Relaxed structures from a DFT study of the reaction N-H* + CoCp2 → N-Co(C5H5)* + CpH (first ligand exchange) on β-Si3N4(0001) with 6.0 NH2 and 6.0 NH per nm²

They can include metastable forms and reference structures, such as a clean host or a free molecule. Learned potentials proposed many of the starting structures, and made any amorphous part.

A slab (C10CoH55N69Si45, net moment 1 μB), relaxed in r2SCAN+rVV10 with the first 60 atoms held:
180
Lattice="13.1581 0 0 -6.5791 11.3953 0 0 0 27.5" pbc="T T F"
H 10.907 0.976 6
H 6.859 1.361 6
H 1.971 1.461 6
H 4.328 4.775 6
H 0.28 5.159 6
H 8.55 5.26 6
H -2.251 8.573 6
H 6.859 8.958 6
H 1.971 9.058 6
H 4.546 1.866 6.36
H -0.657 2.727 6.36
H 9.269 3.005 6.359
H -2.033 5.664 6.36
H 5.922 6.525 6.36
H 2.689 6.803 6.359
H 4.546 9.463 6.36
H -0.657 10.323 6.36
H -3.89 10.602 6.359
N 8.772 0 7.197
Si 10.487 0.212 7.197
Si 7.731 1.379 7.197
Si 1.52 2.207 7.197
N -0.203 2.392 7.197
N 4.609 2.426 7.197
N 8.752 2.779 7.197
N 2.193 3.798 7.197
Si 3.908 4.011 7.197
Si 1.152 5.177 7.197
Si 8.099 6.006 7.197
N -1.97 6.225 7.197
N 6.376 6.191 7.197
N 2.173 6.577 7.197
N -4.386 7.597 7.197
Si -2.672 7.809 7.197
Si 7.731 8.975 7.197
Si 1.52 9.804 7.197
N -0.203 9.989 7.197
N 4.609 10.023 7.197
N -4.406 10.375 7.197
N 4.386 0 8.649
N 10.985 1.02 8.649
N 1.97 1.372 8.649
N 6.783 1.406 8.649
Si 5.059 1.591 8.649
Si -1.152 2.42 8.649
Si 9.251 3.586 8.649
N -2.193 3.799 8.649
N 4.406 4.818 8.649
N 0.203 5.205 8.649
N 8.549 5.171 8.649
Si -1.52 5.389 8.649
Si 5.427 6.218 8.649
Si 2.672 7.384 8.649
N 4.386 7.597 8.649
N -2.173 8.617 8.649
N 1.97 8.969 8.649
N 6.782 9.003 8.649
Si 5.059 9.188 8.649
Si -1.152 10.017 8.649
Si -3.908 11.183 8.649
N 8.772 0 10.136
Si 10.493 0.2 10.103
Si 7.738 1.391 10.104
Si 1.506 2.207 10.102
N -0.219 2.391 10.094
N 4.617 2.413 10.093
N 8.761 2.791 10.095
N 2.193 3.798 10.132
Si 3.914 3.998 10.101
Si 1.159 5.189 10.102
Si 8.085 6.005 10.103
N -1.962 6.212 10.094
N 6.361 6.189 10.094
N 2.18 6.591 10.094
N -4.386 7.596 10.132
Si -2.665 7.798 10.102
Si 7.738 8.987 10.101
Si 1.505 9.804 10.103
N -0.219 9.989 10.095
N 4.617 10.01 10.093
N -4.398 10.389 10.094
N 4.386 -0.001 11.647
N 10.992 1.002 11.559
N 1.948 1.374 11.557
N 6.796 1.422 11.559
Si 5.075 1.586 11.554
Si -1.164 2.41 11.554
Si 9.247 3.6 11.557
N -2.193 3.799 11.646
N 4.411 4.801 11.555
N 0.215 5.22 11.555
N 8.531 5.172 11.557
Si -1.505 5.386 11.555
Si 5.416 6.206 11.556
Si 2.667 7.4 11.555
N 4.386 7.595 11.647
N -2.166 8.598 11.557
N 1.949 8.973 11.559
N 6.795 9.018 11.555
Si 5.075 9.182 11.553
Si -1.163 10.005 11.558
Si -3.912 11.197 11.556
N -0.157 2.432 12.934
N 4.543 2.45 12.929
N 8.764 2.717 12.938
N -2.017 6.249 12.939
N 6.422 6.218 12.937
N 2.177 6.518 12.935
N -0.158 10.02 12.941
N 4.547 10.04 12.932
N -4.401 10.318 12.936
Si 10.477 0.225 13.022
Si 7.72 1.365 13.028
Si 1.536 2.21 13.018
Si 3.893 4.027 13.017
Si 1.142 5.162 13.018
Si 8.116 6.004 13.021
Si -2.681 7.822 13.021
Si 7.726 8.956 13.016
Si 1.535 9.803 13.026
N 8.77 -0.001 13.206
N 2.19 3.799 13.186
N -4.385 7.593 13.183
H 4.119 1.816 13.606
H 9.512 2.682 13.629
H -0.49 3.122 13.609
H -2.435 5.616 13.62
H 2.935 6.47 13.615
H 6.084 6.899 13.618
H 4.11 9.403 13.598
H -3.642 10.269 13.616
H -0.497 10.701 13.621
N 10.963 1.108 14.428
N 6.686 1.327 14.407
N 2.09 1.373 14.424
N 4.339 4.927 14.426
N 0.142 5.095 14.427
N 8.675 5.171 14.429
N -2.243 8.725 14.428
N 6.712 8.894 14.409
N 2.097 8.95 14.42
H 11.946 1.349 14.457
H 5.991 2.059 14.458
H 1.788 7.996 14.537
H 6.032 9.634 14.509
H 1.793 0.416 14.55
H 8.355 4.222 14.565
H 5.32 5.13 14.552
H -0.527 5.841 14.56
H -1.265 8.938 14.565
H 10.679 0.672 15.296
H 7.129 1.181 15.303
H 2.035 1.9 15.284
H 3.921 4.589 15.281
H 0.637 4.882 15.281
H 8.605 5.708 15.283
H -2.682 8.414 15.282
H 7.168 8.688 15.287
H 2.096 9.457 15.294
H 8.702 0.098 15.819
H 4.402 8.796 16.047
H 5.937 10.941 16.633
C 8.718 0.184 16.897
C 4.659 9.152 17.033
H 10.117 1.902 17.223
C 5.449 10.294 17.348
C 9.498 1.126 17.649
H 0.883 9.876 17.585
C 1.507 10.724 17.821
Co 3.568 10.624 18.118
C 4.162 8.65 18.259
H 3.483 7.818 18.373
C 5.557 10.403 18.779
C 9.245 0.923 19.037
C 1.851 11.17 19.148
C 4.752 9.399 19.34
H 6.106 11.162 19.314
H 9.683 1.479 19.851
H 1.521 10.71 20.066
H 4.57 9.237 20.392

A slab (C10CoH55N69Si45, net moment 1 μB), relaxed in r2SCAN+rVV10 with the first 60 atoms held:
180
Lattice="13.1581 0 0 -6.5791 11.3953 0 0 0 27.5" pbc="T T F"
H 10.907 0.976 6
H 6.859 1.361 6
H 1.971 1.461 6
H 4.328 4.775 6
H 0.28 5.159 6
H 8.55 5.26 6
H -2.251 8.573 6
H 6.859 8.958 6
H 1.971 9.058 6
H 4.546 1.866 6.36
H -0.657 2.727 6.36
H 9.269 3.005 6.359
H -2.033 5.664 6.36
H 5.922 6.525 6.36
H 2.689 6.803 6.359
H 4.546 9.463 6.36
H -0.657 10.323 6.36
H -3.89 10.602 6.359
N 8.772 0 7.197
Si 10.487 0.212 7.197
Si 7.731 1.379 7.197
Si 1.52 2.207 7.197
N -0.203 2.392 7.197
N 4.609 2.426 7.197
N 8.752 2.779 7.197
N 2.193 3.798 7.197
Si 3.908 4.011 7.197
Si 1.152 5.177 7.197
Si 8.099 6.006 7.197
N -1.97 6.225 7.197
N 6.376 6.191 7.197
N 2.173 6.577 7.197
N -4.386 7.597 7.197
Si -2.672 7.809 7.197
Si 7.731 8.975 7.197
Si 1.52 9.804 7.197
N -0.203 9.989 7.197
N 4.609 10.023 7.197
N -4.406 10.375 7.197
N 4.386 0 8.649
N 10.985 1.02 8.649
N 1.97 1.372 8.649
N 6.783 1.406 8.649
Si 5.059 1.591 8.649
Si -1.152 2.42 8.649
Si 9.251 3.586 8.649
N -2.193 3.799 8.649
N 4.406 4.818 8.649
N 0.203 5.205 8.649
N 8.549 5.171 8.649
Si -1.52 5.389 8.649
Si 5.427 6.218 8.649
Si 2.672 7.384 8.649
N 4.386 7.597 8.649
N -2.173 8.617 8.649
N 1.97 8.969 8.649
N 6.782 9.003 8.649
Si 5.059 9.188 8.649
Si -1.152 10.017 8.649
Si -3.908 11.183 8.649
N 8.771 -0.001 10.131
Si 10.492 0.199 10.102
Si 7.738 1.39 10.102
Si 1.506 2.208 10.101
N -0.219 2.391 10.094
N 4.618 2.414 10.094
N 8.76 2.792 10.095
N 2.193 3.799 10.131
Si 3.914 3.999 10.101
Si 1.159 5.189 10.101
Si 8.085 6.007 10.102
N -1.962 6.211 10.094
N 6.359 6.19 10.096
N 2.181 6.591 10.096
N -4.386 7.597 10.13
Si -2.665 7.797 10.102
Si 7.738 8.987 10.102
Si 1.506 9.804 10.102
N -0.219 9.988 10.094
N 4.617 10.008 10.096
N -4.398 10.389 10.093
N 4.388 0.001 11.646
N 10.987 1.004 11.555
N 1.954 1.376 11.554
N 6.795 1.422 11.556
Si 5.076 1.587 11.555
Si -1.164 2.407 11.554
Si 9.246 3.602 11.556
N -2.193 3.798 11.649
N 4.41 4.8 11.556
N 0.214 5.216 11.553
N 8.532 5.175 11.556
Si -1.505 5.385 11.556
Si 5.416 6.206 11.558
Si 2.664 7.399 11.559
N -2.167 8.599 11.556
N 1.95 8.973 11.558
N 6.796 9.018 11.557
Si 5.077 9.185 11.559
Si -1.163 10.005 11.556
Si -3.91 11.199 11.553
N 4.384 7.596 11.658
N -0.159 2.411 12.936
N 4.562 2.45 12.938
N 8.753 2.728 12.939
N 6.423 6.219 12.94
N -2.016 6.251 12.937
N 2.167 6.518 12.942
N -0.158 10.022 12.937
N 4.562 10.054 12.938
N -4.401 10.324 12.934
Si 10.476 0.231 13.02
Si 7.722 1.367 13.02
Si 1.535 2.202 13.019
Si 3.893 4.02 13.017
Si 1.137 5.152 13.018
Si 8.119 6.009 13.02
Si -2.68 7.825 13.021
Si 7.728 8.964 13.02
Si 1.536 9.812 13.017
N 8.771 0.005 13.186
N 2.19 3.793 13.184
N -4.385 7.598 13.181
H 4.146 1.816 13.62
H 9.509 2.686 13.622
H -0.502 3.085 13.618
H -2.435 5.619 13.619
H 2.937 6.445 13.607
H 6.096 6.914 13.611
H 4.147 9.426 13.624
H -3.65 10.287 13.622
H -0.501 10.696 13.62
N 10.914 1.131 14.429
N 6.722 1.3 14.429
N 2.096 1.374 14.429
N 4.335 4.934 14.413
N 0.131 5.066 14.417
N 8.677 5.18 14.43
N -2.239 8.725 14.428
N 6.733 8.898 14.421
N 2.097 8.968 14.418
H 5.313 5.152 14.54
H 1.809 8.004 14.505
H 1.779 0.425 14.572
H 11.895 1.321 14.577
H 6.054 2.046 14.561
H 8.364 4.229 14.567
H -0.55 5.791 14.582
H -1.259 8.924 14.568
H 6.058 9.629 14.585
H 10.464 0.824 15.28
H 7.221 1.095 15.283
H 2.042 1.914 15.281
H 3.885 4.676 15.28
H 0.572 4.753 15.269
H 8.611 5.718 15.283
H 4.328 7.513 15.339
H -2.68 8.413 15.282
H 7.162 8.584 15.278
H 1.996 9.463 15.293
H 1.309 6.676 16.22
C 4.63 7.659 16.364
H 3.97 9.763 16.766
H 5.628 5.719 16.878
C 4.45 8.864 17.12
C 5.338 6.717 17.169
C 1.597 6.646 17.26
H 2.438 4.573 17.479
C 2.176 5.519 17.93
Co 3.438 7.217 17.97
H 0.948 8.653 18.014
C 1.384 7.687 18.214
C 4.917 8.616 18.425
C 5.451 7.277 18.462
C 2.446 5.914 19.254
H 5.879 6.798 19.329
H 4.875 9.297 19.262
C 1.964 7.262 19.429
H 2.932 5.319 20.012
H 2.026 7.835 20.341

A slab (C10CoH55N69Si45, net moment 1 μB), relaxed in r2SCAN+rVV10 with the first 60 atoms held:
180
Lattice="13.1581 0 0 -6.5791 11.3953 0 0 0 27.5" pbc="T T F"
H 10.907 0.976 6
H 6.859 1.361 6
H 1.971 1.461 6
H 4.328 4.775 6
H 0.28 5.159 6
H 8.55 5.26 6
H -2.251 8.573 6
H 6.859 8.958 6
H 1.971 9.058 6
H 4.546 1.866 6.36
H -0.657 2.727 6.36
H 9.269 3.005 6.359
H -2.033 5.664 6.36
H 5.922 6.525 6.36
H 2.689 6.803 6.359
H 4.546 9.463 6.36
H -0.657 10.323 6.36
H -3.89 10.602 6.359
N 8.772 0 7.197
Si 10.487 0.212 7.197
Si 7.731 1.379 7.197
Si 1.52 2.207 7.197
N -0.203 2.392 7.197
N 4.609 2.426 7.197
N 8.752 2.779 7.197
N 2.193 3.798 7.197
Si 3.908 4.011 7.197
Si 1.152 5.177 7.197
Si 8.099 6.006 7.197
N -1.97 6.225 7.197
N 6.376 6.191 7.197
N 2.173 6.577 7.197
N -4.386 7.597 7.197
Si -2.672 7.809 7.197
Si 7.731 8.975 7.197
Si 1.52 9.804 7.197
N -0.203 9.989 7.197
N 4.609 10.023 7.197
N -4.406 10.375 7.197
N 4.386 0 8.649
N 10.985 1.02 8.649
N 1.97 1.372 8.649
N 6.783 1.406 8.649
Si 5.059 1.591 8.649
Si -1.152 2.42 8.649
Si 9.251 3.586 8.649
N -2.193 3.799 8.649
N 4.406 4.818 8.649
N 0.203 5.205 8.649
N 8.549 5.171 8.649
Si -1.52 5.389 8.649
Si 5.427 6.218 8.649
Si 2.672 7.384 8.649
N 4.386 7.597 8.649
N -2.173 8.617 8.649
N 1.97 8.969 8.649
N 6.782 9.003 8.649
Si 5.059 9.188 8.649
Si -1.152 10.017 8.649
Si -3.908 11.183 8.649
N 8.772 -0.001 10.131
Si 10.493 0.199 10.102
Si 7.738 1.39 10.102
Si 1.506 2.208 10.101
N -0.219 2.391 10.094
N 4.618 2.414 10.095
N 8.76 2.792 10.094
N 2.193 3.799 10.132
Si 3.914 3.999 10.101
Si 1.159 5.189 10.101
Si 8.085 6.007 10.102
N -1.962 6.211 10.095
N 6.359 6.19 10.096
N 2.181 6.591 10.096
N -4.386 7.597 10.13
Si -2.665 7.797 10.102
Si 7.738 8.987 10.102
Si 1.505 9.804 10.101
N -0.219 9.989 10.094
N 4.617 10.009 10.096
N -4.398 10.389 10.094
N 4.388 0.001 11.646
N 10.987 1.004 11.555
N 1.954 1.376 11.554
N 6.796 1.422 11.556
Si 5.076 1.587 11.555
Si -1.164 2.407 11.555
Si 9.246 3.602 11.556
N -2.193 3.798 11.649
N 4.41 4.801 11.557
N 0.215 5.216 11.554
N 8.532 5.175 11.556
Si -1.505 5.385 11.556
Si 5.416 6.206 11.559
Si 2.665 7.4 11.558
N -2.167 8.599 11.556
N 1.951 8.973 11.557
N 6.797 9.017 11.556
Si 5.077 9.185 11.559
Si -1.163 10.005 11.556
Si -3.91 11.199 11.554
N 4.385 7.597 11.658
N -0.158 2.41 12.936
N 4.564 2.452 12.939
N 8.752 2.729 12.939
N 6.423 6.216 12.94
N -2.015 6.251 12.938
N 2.168 6.518 12.94
N -0.158 10.021 12.937
N 4.564 10.055 12.938
N -4.401 10.323 12.935
Si 10.476 0.231 13.02
Si 7.722 1.367 13.02
Si 1.536 2.203 13.019
Si 3.895 4.021 13.018
Si 1.138 5.153 13.018
Si 8.119 6.008 13.02
Si -2.679 7.824 13.021
Si 7.729 8.962 13.02
Si 1.536 9.812 13.017
N 8.772 0.005 13.185
N 2.191 3.794 13.184
N -4.384 7.597 13.18
H 4.148 1.817 13.621
H 9.508 2.688 13.621
H -0.502 3.083 13.62
H -2.434 5.619 13.62
H 2.935 6.449 13.608
H 6.094 6.908 13.614
H 4.144 9.424 13.621
H -3.649 10.285 13.622
H -0.501 10.693 13.621
N 10.913 1.132 14.429
N 6.723 1.296 14.43
N 2.098 1.374 14.428
N 4.331 4.931 14.421
N 0.136 5.069 14.421
N 8.679 5.179 14.43
N -2.239 8.724 14.429
N 6.732 8.893 14.42
N 2.101 8.968 14.411
H 1.814 8.006 14.512
H 1.782 0.425 14.572
H 11.892 1.32 14.586
H 6.057 2.043 14.567
H 8.362 4.23 14.567
H 5.31 5.138 14.564
H -0.545 5.794 14.587
H -1.258 8.921 14.569
H 6.056 9.625 14.58
H 10.446 0.847 15.278
H 7.219 1.08 15.283
H 2.049 1.914 15.281
H 3.874 4.652 15.279
H 0.581 4.757 15.27
H 8.612 5.718 15.283
H -2.68 8.411 15.282
H 7.167 8.591 15.279
H 2.044 9.464 15.289
H 4.296 7.48 15.361
H 1.238 6.735 16.232
C 4.57 7.712 16.379
H 4.091 9.898 16.519
C 4.468 9.005 16.994
H 5.37 5.766 17.142
C 5.16 6.811 17.31
C 1.462 6.922 17.272
H 0.882 9.077 17.519
H 2.163 4.921 17.998
Co 3.286 7.562 17.973
C 1.257 8.165 17.958
C 1.926 5.952 18.209
C 4.875 8.872 18.334
C 5.273 7.501 18.54
H 4.869 9.644 19.088
C 1.713 7.996 19.279
C 2.15 6.63 19.429
H 5.625 7.087 19.473
H 1.746 8.753 20.047
H 2.555 6.2 20.332

A slab (C10CoH55N69Si45, net moment 1 μB), relaxed in r2SCAN+rVV10 with the first 60 atoms held:
180
Lattice="13.1581 0 0 -6.5791 11.3953 0 0 0 27.5" pbc="T T F"
H 10.907 0.976 6
H 6.859 1.361 6
H 1.971 1.461 6
H 4.328 4.775 6
H 0.28 5.159 6
H 8.55 5.26 6
H -2.251 8.573 6
H 6.859 8.958 6
H 1.971 9.058 6
H 4.546 1.866 6.36
H -0.657 2.727 6.36
H 9.268 3.005 6.359
H -2.033 5.664 6.36
H 5.922 6.525 6.36
H 2.69 6.803 6.359
H 4.546 9.463 6.36
H -0.657 10.323 6.36
H -3.89 10.602 6.359
N 8.772 0 7.197
Si 10.487 0.212 7.197
Si 7.731 1.378 7.197
Si 1.52 2.207 7.197
N -0.203 2.392 7.197
N 4.609 2.426 7.197
N 8.752 2.779 7.197
N 2.193 3.798 7.197
Si 3.908 4.011 7.197
Si 1.152 5.177 7.197
Si 8.099 6.006 7.197
N -1.97 6.225 7.197
N 6.376 6.19 7.197
N 2.173 6.577 7.197
N -4.386 7.597 7.197
Si -2.672 7.809 7.197
Si 7.731 8.975 7.197
Si 1.52 9.804 7.197
N -0.203 9.989 7.197
N 4.609 10.023 7.197
N -4.406 10.375 7.197
N 4.386 0 8.649
N 10.985 1.02 8.649
N 1.97 1.372 8.649
N 6.782 1.406 8.649
Si 5.059 1.591 8.649
Si -1.152 2.42 8.649
Si 9.251 3.586 8.649
N -2.193 3.798 8.649
N 4.406 4.818 8.649
N 0.203 5.205 8.649
N 8.549 5.171 8.649
Si -1.52 5.39 8.649
Si 5.427 6.218 8.649
Si 2.672 7.384 8.649
N 4.386 7.597 8.649
N -2.173 8.617 8.649
N 1.97 8.969 8.649
N 6.782 9.003 8.649
Si 5.059 9.188 8.649
Si -1.152 10.017 8.649
Si -3.908 11.183 8.649
N 8.772 0 10.136
Si 10.494 0.201 10.104
Si 7.738 1.391 10.103
Si 1.506 2.208 10.102
N -0.219 2.392 10.093
N 4.618 2.413 10.095
N 8.76 2.792 10.095
N 2.193 3.799 10.132
Si 3.914 3.999 10.102
Si 1.158 5.189 10.102
Si 8.085 6.006 10.103
N -1.963 6.212 10.094
N 6.361 6.19 10.094
N 2.181 6.591 10.094
N -4.386 7.597 10.132
Si -2.665 7.798 10.101
Si 7.737 8.987 10.103
Si 1.506 9.804 10.103
N -0.219 9.989 10.094
N 4.616 10.009 10.095
N -4.399 10.389 10.095
N 4.385 0.001 11.647
N 10.993 1 11.559
N 1.953 1.377 11.556
N 6.796 1.422 11.56
Si 5.076 1.587 11.556
Si -1.163 2.409 11.554
Si 9.246 3.601 11.558
N -2.194 3.799 11.647
N 4.413 4.8 11.556
N 0.216 5.223 11.557
N 8.529 5.174 11.558
Si -1.505 5.386 11.556
Si 5.417 6.207 11.556
Si 2.669 7.4 11.554
N 4.387 7.596 11.646
N -2.167 8.599 11.555
N 1.951 8.972 11.559
N 6.793 9.019 11.558
Si 5.073 9.184 11.557
Si -1.165 10.007 11.554
Si -3.913 11.198 11.556
N -0.15 2.439 12.929
N 4.557 2.452 12.936
N 8.757 2.723 12.942
N -2.022 6.249 12.937
N 6.42 6.219 12.939
N 2.185 6.516 12.934
N -0.157 10.034 12.933
N 4.55 10.043 12.938
N -4.404 10.321 12.938
Si 10.481 0.228 13.028
Si 7.723 1.365 13.025
Si 1.541 2.212 13.017
Si 3.899 4.027 13.019
Si 1.146 5.162 13.018
Si 8.115 6.007 13.021
Si -2.686 7.823 13.016
Si 7.721 8.961 13.021
Si 1.536 9.806 13.023
N 8.773 0.002 13.206
N 2.196 3.801 13.187
N 8.769 7.597 13.183
H 4.135 1.819 13.616
H 9.517 2.675 13.621
H -0.486 3.124 13.605
H -2.444 5.616 13.616
H 2.949 6.461 13.609
H 6.081 6.898 13.62
H 4.143 9.412 13.628
H -3.646 10.274 13.619
H -0.492 10.728 13.6
N 10.967 1.142 14.407
N 6.704 1.305 14.421
N 2.096 1.376 14.426
H 11.948 1.381 14.448
N 4.342 4.926 14.428
N 0.144 5.101 14.425
N 8.677 5.177 14.428
N -2.23 8.731 14.411
N 2.059 8.944 14.428
N 6.721 8.894 14.429
H 6.033 2.052 14.535
H 1.777 7.972 14.458
H -1.247 8.942 14.506
H 1.781 0.424 14.551
H 8.375 4.224 14.565
H 5.322 5.133 14.561
H -0.537 5.835 14.551
H 6.058 9.645 14.564
H 10.638 0.812 15.303
H 7.156 1.071 15.294
H 2.011 1.906 15.282
H 3.91 4.604 15.282
H 0.627 4.884 15.285
H 8.628 5.713 15.283
H -2.626 8.425 15.288
H 7.221 8.689 15.283
H 1.829 9.406 15.299
H 8.903 0.019 15.821
H -1.069 10.704 16.067
H -0.025 8.276 16.612
C 2.419 11.323 16.894
C -0.88 10.285 17.045
H 3.277 9.287 17.149
C -0.342 9.017 17.331
C 2.899 10.197 17.592
H 8.087 1.83 17.652
C 8.537 0.872 17.87
Co 0.905 10.523 18.125
C -1.104 10.959 18.299
H 5.081 0.563 18.406
C -0.21 8.915 18.76
C 2.788 10.469 19.003
C 8.851 0.376 19.171
H 0.198 8.067 19.29
C -0.768 10.078 19.356
H 3.072 9.791 19.793
H 8.634 0.864 20.108
H -0.817 10.296 20.411

A slab (C5CoH49N69Si45, net moment 1 μB), relaxed in r2SCAN+rVV10 with the first 60 atoms held:
169
Lattice="13.1581 0 0 -6.5791 11.3953 0 0 0 27.5" pbc="T T F"
H 10.907 0.976 6
H 6.859 1.361 6
H 1.971 1.461 6
H 4.328 4.775 6
H 0.28 5.159 6
H 8.55 5.26 6
H -2.251 8.573 6
H 6.859 8.958 6
H 1.971 9.058 6
H 4.546 1.866 6.36
H -0.657 2.727 6.36
H 9.269 3.005 6.359
H -2.033 5.664 6.36
H 5.922 6.525 6.36
H 2.689 6.803 6.359
H 4.546 9.463 6.36
H -0.657 10.323 6.36
H -3.89 10.602 6.359
N 8.772 0 7.197
Si 10.487 0.212 7.197
Si 7.731 1.379 7.197
Si 1.52 2.207 7.197
N -0.203 2.392 7.197
N 4.609 2.426 7.197
N 8.752 2.779 7.197
N 2.193 3.798 7.197
Si 3.908 4.011 7.197
Si 1.152 5.177 7.197
Si 8.099 6.006 7.197
N -1.97 6.225 7.197
N 6.376 6.191 7.197
N 2.173 6.577 7.197
N -4.386 7.597 7.197
Si -2.672 7.809 7.197
Si 7.731 8.975 7.197
Si 1.52 9.804 7.197
N -0.203 9.989 7.197
N 4.609 10.023 7.197
N -4.406 10.375 7.197
N 4.386 0 8.649
N 10.985 1.02 8.649
N 1.97 1.372 8.649
N 6.783 1.406 8.649
Si 5.059 1.591 8.649
Si -1.152 2.42 8.649
Si 9.251 3.586 8.649
N -2.193 3.799 8.649
N 4.406 4.818 8.649
N 0.203 5.205 8.649
N 8.549 5.171 8.649
Si -1.52 5.389 8.649
Si 5.427 6.218 8.649
Si 2.672 7.384 8.649
N 4.386 7.597 8.649
N -2.173 8.617 8.649
N 1.97 8.969 8.649
N 6.782 9.003 8.649
Si 5.059 9.188 8.649
Si -1.152 10.017 8.649
Si -3.908 11.183 8.649
Si 10.496 0.2 10.106
Si 7.738 1.393 10.108
Si 1.505 2.207 10.101
N -0.222 2.385 10.093
N 4.63 2.415 10.097
N 8.758 2.793 10.094
N 2.194 3.797 10.131
Si 3.917 3.999 10.103
Si 1.16 5.189 10.102
Si 8.084 6.004 10.103
N -1.964 6.212 10.093
N 6.361 6.192 10.094
N 2.182 6.591 10.094
N 8.771 7.595 10.133
Si -2.667 7.797 10.101
Si 7.738 8.987 10.103
Si 1.504 9.808 10.096
N -0.219 9.991 10.091
N 4.62 10.013 10.094
N -4.398 10.389 10.095
N 8.773 0.003 10.158
N 1.96 8.982 11.537
Si -1.166 10.005 11.549
N 4.387 0.001 11.648
N 10.979 1.002 11.564
N 1.954 1.377 11.554
N 6.808 1.404 11.573
Si 5.081 1.585 11.56
Si -1.166 2.412 11.553
Si 9.246 3.598 11.557
N -2.195 3.8 11.645
N 4.41 4.81 11.553
N 0.216 5.222 11.554
N 8.527 5.169 11.56
Si -1.503 5.387 11.554
Si 5.417 6.213 11.556
Si 2.67 7.405 11.553
N 4.388 7.603 11.648
N -2.169 8.6 11.554
N 6.796 9.021 11.559
Si 5.077 9.189 11.557
Si -3.911 11.2 11.557
N -0.141 2.453 12.916
N 4.541 2.462 12.92
N 8.775 2.696 12.933
N 6.423 6.224 12.937
N -2.018 6.251 12.935
N 2.165 6.539 12.932
N -0.152 10.015 12.921
N 4.556 10.052 12.937
N -4.402 10.322 12.939
Si 10.501 0.237 13.048
Si 1.548 2.223 13.012
Si 3.895 4.04 13.017
Si 1.143 5.175 13.02
Si 8.117 6.008 13.022
Si -2.679 7.825 13.021
Si 7.724 8.961 13.024
Si 1.528 9.746 13.026
Si 7.711 1.367 13.06
N 2.194 3.814 13.185
N -4.384 7.598 13.188
N 2.196 11.369 13.391
H 4.14 1.831 13.612
H 9.536 2.66 13.612
H -0.477 3.141 13.59
H -2.427 5.618 13.621
H 2.887 6.548 13.649
H 6.08 6.897 13.621
H 4.13 9.419 13.615
H -3.646 10.282 13.622
H -0.497 10.664 13.626
N 11.002 1.205 14.377
N 2.092 1.385 14.422
N 6.654 1.366 14.403
H 11.986 1.428 14.414
N 4.347 4.926 14.43
N 0.143 5.101 14.428
N 8.674 5.165 14.423
N -2.232 8.725 14.427
N 6.721 8.892 14.429
N 2.121 9.031 14.436
H 1.779 0.433 14.549
H 5.99 2.119 14.495
H 8.364 4.211 14.548
H 5.328 5.126 14.565
H -0.516 5.852 14.572
H -1.251 8.915 14.577
H 6.042 9.627 14.566
H 1.833 8.127 14.777
H 10.652 0.875 15.265
H 7.051 1.061 15.278
H 2.022 1.916 15.279
H 3.913 4.603 15.283
H 0.638 4.875 15.279
H 8.615 5.689 15.284
H -2.681 8.419 15.279
H 7.208 8.671 15.285
Co 2.215 10.524 15.477
H 8.924 1.684 16.862
C 8.866 0.615 17.01
H 11.024 0.02 17.148
H 6.656 0.242 17.135
C 3.404 11.133 17.144
C 1.086 11.254 17.138
C 1.461 9.892 17.246
H 3.48 8.912 17.319
H 0.786 9.051 17.31
C 2.896 9.817 17.257
